Relaxed structures: Hf4Pt3Pd

In Hf4Pt3Pd, every Pd atom was replaced by Co, Ag or Au. Each began in the structure of Hf4Pt3Pd, and the atoms and the lattice relaxed within its symmetry.

Hf4Pt3Pd (Pm), relaxed in PBEsol (our DFT code):
{"group": "Pm", "cell": {"a": 5.377, "b": 4.288, "c": 6.656, "beta": 107.84}, "sites": [["Hf", "1a", 0.0003, 0, 0.0004], ["Hf", "1a", 0.998, 0, 0.4998], ["Hf", "1b", 0.5672, 0.5, 0.1425], ["Hf", "1b", 0.5674, 0.5, 0.6399], ["Pd", "1a", 0.464, 0, 0.8654], ["Pt", "1a", 0.4663, 0, 0.3665], ["Pt", "1b", 0.0985, 0.5, 0.2741], ["Pt", "1b", 0.1035, 0.5, 0.7764]]}

Hf4Pt3Pd (Pm), relaxed in LDA (VASP):
{"group": "Pm", "cell": {"a": 5.336, "b": 4.246, "c": 6.611, "beta": 107.86}, "sites": [["Hf", "1a", 0.0002, 0, 0.0002], ["Hf", "1a", 0.9986, 0, 0.5], ["Hf", "1b", 0.5667, 0.5, 0.1421], ["Hf", "1b", 0.5669, 0.5, 0.6401], ["Pd", "1a", 0.4653, 0, 0.8658], ["Pt", "1a", 0.4677, 0, 0.3669], ["Pt", "1b", 0.0971, 0.5, 0.2736], ["Pt", "1b", 0.1025, 0.5, 0.7762]]}

Hf4Pt3Pd (Pm), relaxed in rMS-RPBEl (VASP):
{"group": "Pm", "cell": {"a": 5.39, "b": 4.29, "c": 6.687, "beta": 107.88}, "sites": [["Hf", "1a", 0.0016, 0, 0.0009], ["Hf", "1a", 0.998, 0, 0.4997], ["Hf", "1b", 0.5667, 0.5, 0.6392], ["Hf", "1b", 0.567, 0.5, 0.143], ["Pd", "1a", 0.4639, 0, 0.8653], ["Pt", "1a", 0.4658, 0, 0.3664], ["Pt", "1b", 0.0988, 0.5, 0.2744], ["Pt", "1b", 0.1032, 0.5, 0.7762]]}

Hf4Pt3Pd (Pm), relaxed in r2SCAN+rVV10 (our DFT code):
{"group": "Pm", "cell": {"a": 5.4, "b": 4.288, "c": 6.681, "beta": 107.87}, "sites": [["Hf", "1a", 0.0014, 0, 0.0006], ["Hf", "1a", 0.9983, 0, 0.4997], ["Hf", "1b", 0.5665, 0.5, 0.6398], ["Hf", "1b", 0.5667, 0.5, 0.1425], ["Pd", "1a", 0.4654, 0, 0.8658], ["Pt", "1a", 0.4676, 0, 0.3669], ["Pt", "1b", 0.097, 0.5, 0.2738], ["Pt", "1b", 0.1021, 0.5, 0.7759]]}

Hf4Pt3Pd (Pm), relaxed in HSE06 (our DFT code):
{"group": "Pm", "cell": {"a": 5.439, "b": 4.314, "c": 6.676, "beta": 107.91}, "sites": [["Hf", "1a", 0.0017, 0, 0.0003], ["Hf", "1a", 0.9971, 0, 0.4992], ["Hf", "1b", 0.5668, 0.5, 0.6396], ["Hf", "1b", 0.5678, 0.5, 0.1435], ["Pd", "1a", 0.4631, 0, 0.8654], ["Pt", "1a", 0.465, 0, 0.3663], ["Pt", "1b", 0.0999, 0.5, 0.2745], ["Pt", "1b", 0.1039, 0.5, 0.7761]]}

Hf4Pt3Co (Pm), relaxed in PBEsol (our DFT code):
{"group": "Pm", "cell": {"a": 5.317, "b": 4.207, "c": 6.634, "beta": 108.2}, "sites": [["Co", "1a", 0.4675, 0, 0.8654], ["Hf", "1a", 0.0056, 0, 0.5054], ["Hf", "1a", 0.9767, 0, 0.9922], ["Hf", "1b", 0.5643, 0.5, 0.1304], ["Hf", "1b", 0.5666, 0.5, 0.6517], ["Pt", "1a", 0.4709, 0, 0.3667], ["Pt", "1b", 0.102, 0.5, 0.2725], ["Pt", "1b", 0.1115, 0.5, 0.7807]]}

Hf4Pt3Co (Pm), relaxed in rMS-RPBEl (VASP):
{"group": "Pm", "cell": {"a": 5.326, "b": 4.22, "c": 6.64, "beta": 108.11}, "sites": [["Co", "1a", 0.4672, 0, 0.8656], ["Hf", "1a", 0.005, 0, 0.5051], ["Hf", "1a", 0.9789, 0, 0.9929], ["Hf", "1b", 0.564, 0.5, 0.1305], ["Hf", "1b", 0.5661, 0.5, 0.651], ["Pt", "1a", 0.4697, 0, 0.3664], ["Pt", "1b", 0.1022, 0.5, 0.2731], ["Pt", "1b", 0.112, 0.5, 0.7803]]}

Hf4Pt3Co (Pm), relaxed in r2SCAN+rVV10 (our DFT code):
{"group": "Pm", "cell": {"a": 5.338, "b": 4.211, "c": 6.646, "beta": 108.07}, "sites": [["Co", "1a", 0.4684, 0, 0.8656], ["Hf", "1a", 0.0062, 0, 0.5059], ["Hf", "1a", 0.9775, 0, 0.9924], ["Hf", "1b", 0.5634, 0.5, 0.1292], ["Hf", "1b", 0.5662, 0.5, 0.6521], ["Pt", "1a", 0.4722, 0, 0.3669], ["Pt", "1b", 0.1005, 0.5, 0.2726], ["Pt", "1b", 0.1108, 0.5, 0.7802]]}

Hf4Pt3Co (Pm), relaxed in HSE06 (our DFT code):
{"group": "Pm", "cell": {"a": 5.353, "b": 4.255, "c": 6.624, "beta": 107.85}, "sites": [["Co", "1a", 0.4679, 0, 0.866], ["Hf", "1a", 0.0071, 0, 0.5063], ["Hf", "1a", 0.9753, 0, 0.9921], ["Hf", "1b", 0.5631, 0.5, 0.1284], ["Hf", "1b", 0.5654, 0.5, 0.6521], ["Pt", "1a", 0.4709, 0, 0.3663], ["Pt", "1b", 0.1036, 0.5, 0.273], ["Pt", "1b", 0.1118, 0.5, 0.7808]]}

Hf4Pt3Ag (Pm), relaxed in PBEsol (our DFT code):
{"group": "Pm", "cell": {"a": 5.433, "b": 4.317, "c": 6.693, "beta": 108.73}, "sites": [["Ag", "1a", 0.4593, 0, 0.8624], ["Hf", "1a", 0.0071, 0, 0.0013], ["Hf", "1a", 0.991, 0, 0.4948], ["Hf", "1b", 0.5689, 0.5, 0.1521], ["Hf", "1b", 0.5728, 0.5, 0.6363], ["Pt", "1a", 0.4614, 0, 0.367], ["Pt", "1b", 0.0964, 0.5, 0.2745], ["Pt", "1b", 0.1084, 0.5, 0.7765]]}

Hf4Pt3Ag (Pm), relaxed in rMS-RPBEl (VASP):
{"group": "Pm", "cell": {"a": 5.441, "b": 4.316, "c": 6.73, "beta": 108.55}, "sites": [["Ag", "1a", 0.4593, 0, 0.8622], ["Hf", "1a", 0.0084, 0, 0.0027], ["Hf", "1a", 0.9913, 0, 0.4954], ["Hf", "1b", 0.5695, 0.5, 0.1524], ["Hf", "1b", 0.5715, 0.5, 0.6345], ["Pt", "1a", 0.4614, 0, 0.3666], ["Pt", "1b", 0.0969, 0.5, 0.2748], ["Pt", "1b", 0.1068, 0.5, 0.7764]]}

Hf4Pt3Ag (Pm), relaxed in r2SCAN+rVV10 (our DFT code):
{"group": "Pm", "cell": {"a": 5.448, "b": 4.317, "c": 6.722, "beta": 108.49}, "sites": [["Ag", "1a", 0.4606, 0, 0.8627], ["Hf", "1a", 0.0079, 0, 0.0024], ["Hf", "1a", 0.9919, 0, 0.4958], ["Hf", "1b", 0.569, 0.5, 0.1515], ["Hf", "1b", 0.5711, 0.5, 0.6352], ["Pt", "1a", 0.4633, 0, 0.367], ["Pt", "1b", 0.0948, 0.5, 0.2742], ["Pt", "1b", 0.1063, 0.5, 0.7764]]}

Hf4Pt3Ag (Pm), relaxed in HSE06 (our DFT code):
{"group": "Pm", "cell": {"a": 5.488, "b": 4.371, "c": 6.697, "beta": 108.99}, "sites": [["Ag", "1a", 0.4592, 0, 0.8627], ["Hf", "1a", 0.0097, 0, 0.0012], ["Hf", "1a", 0.9909, 0, 0.4938], ["Hf", "1b", 0.5681, 0.5, 0.1538], ["Hf", "1b", 0.5709, 0.5, 0.6361], ["Pt", "1a", 0.4605, 0, 0.3666], ["Pt", "1b", 0.0968, 0.5, 0.2744], ["Pt", "1b", 0.1089, 0.5, 0.7765]]}

Hf4Pt3Au (Pm), relaxed in PBEsol (our DFT code):
{"group": "Pm", "cell": {"a": 5.42, "b": 4.293, "c": 6.737, "beta": 108.28}, "sites": [["Au", "1a", 0.4638, 0, 0.8643], ["Hf", "1a", 0.005, 0, 0.0023], ["Hf", "1a", 0.9931, 0, 0.4968], ["Hf", "1b", 0.5699, 0.5, 0.15], ["Hf", "1b", 0.5709, 0.5, 0.6354], ["Pt", "1a", 0.4626, 0, 0.3663], ["Pt", "1b", 0.0975, 0.5, 0.2749], ["Pt", "1b", 0.1023, 0.5, 0.775]]}

Hf4Pt3Au (Pm), relaxed in LDA (VASP):
{"group": "Pm", "cell": {"a": 5.381, "b": 4.251, "c": 6.697, "beta": 108.3}, "sites": [["Au", "1a", 0.4649, 0, 0.8647], ["Hf", "1a", 0.0054, 0, 0.0023], ["Hf", "1a", 0.994, 0, 0.4971], ["Hf", "1b", 0.5693, 0.5, 0.1498], ["Hf", "1b", 0.5703, 0.5, 0.6353], ["Pt", "1a", 0.4641, 0, 0.3666], ["Pt", "1b", 0.0962, 0.5, 0.2745], ["Pt", "1b", 0.1009, 0.5, 0.7748]]}

Hf4Pt3Au (Pm), relaxed in rMS-RPBEl (VASP):
{"group": "Pm", "cell": {"a": 5.431, "b": 4.291, "c": 6.766, "beta": 108.29}, "sites": [["Au", "1a", 0.4633, 0, 0.8643], ["Hf", "1a", 0.0054, 0, 0.0026], ["Hf", "1a", 0.9936, 0, 0.4969], ["Hf", "1b", 0.57, 0.5, 0.1501], ["Hf", "1b", 0.5705, 0.5, 0.635], ["Pt", "1a", 0.4626, 0, 0.3662], ["Pt", "1b", 0.0979, 0.5, 0.2749], ["Pt", "1b", 0.1018, 0.5, 0.775]]}

Hf4Pt3Au (Pm), relaxed in r2SCAN+rVV10 (our DFT code):
{"group": "Pm", "cell": {"a": 5.441, "b": 4.291, "c": 6.766, "beta": 108.24}, "sites": [["Au", "1a", 0.4654, 0, 0.8649], ["Hf", "1a", 0.0056, 0, 0.0026], ["Hf", "1a", 0.9941, 0, 0.4971], ["Hf", "1b", 0.5695, 0.5, 0.1498], ["Hf", "1b", 0.5701, 0.5, 0.635], ["Pt", "1a", 0.4643, 0, 0.3666], ["Pt", "1b", 0.0958, 0.5, 0.2744], ["Pt", "1b", 0.1002, 0.5, 0.7746]]}

Hf4Pt3Au (Pm), relaxed in HSE06 (our DFT code):
{"group": "Pm", "cell": {"a": 5.458, "b": 4.348, "c": 6.719, "beta": 107.92}, "sites": [["Au", "1a", 0.4626, 0, 0.864], ["Hf", "1a", 0.0054, 0, 0.0031], ["Hf", "1a", 0.9932, 0, 0.4969], ["Hf", "1b", 0.5699, 0.5, 0.1498], ["Hf", "1b", 0.57, 0.5, 0.6347], ["Pt", "1a", 0.4617, 0, 0.3659], ["Pt", "1b", 0.0988, 0.5, 0.2751], ["Pt", "1b", 0.1034, 0.5, 0.7755]]}
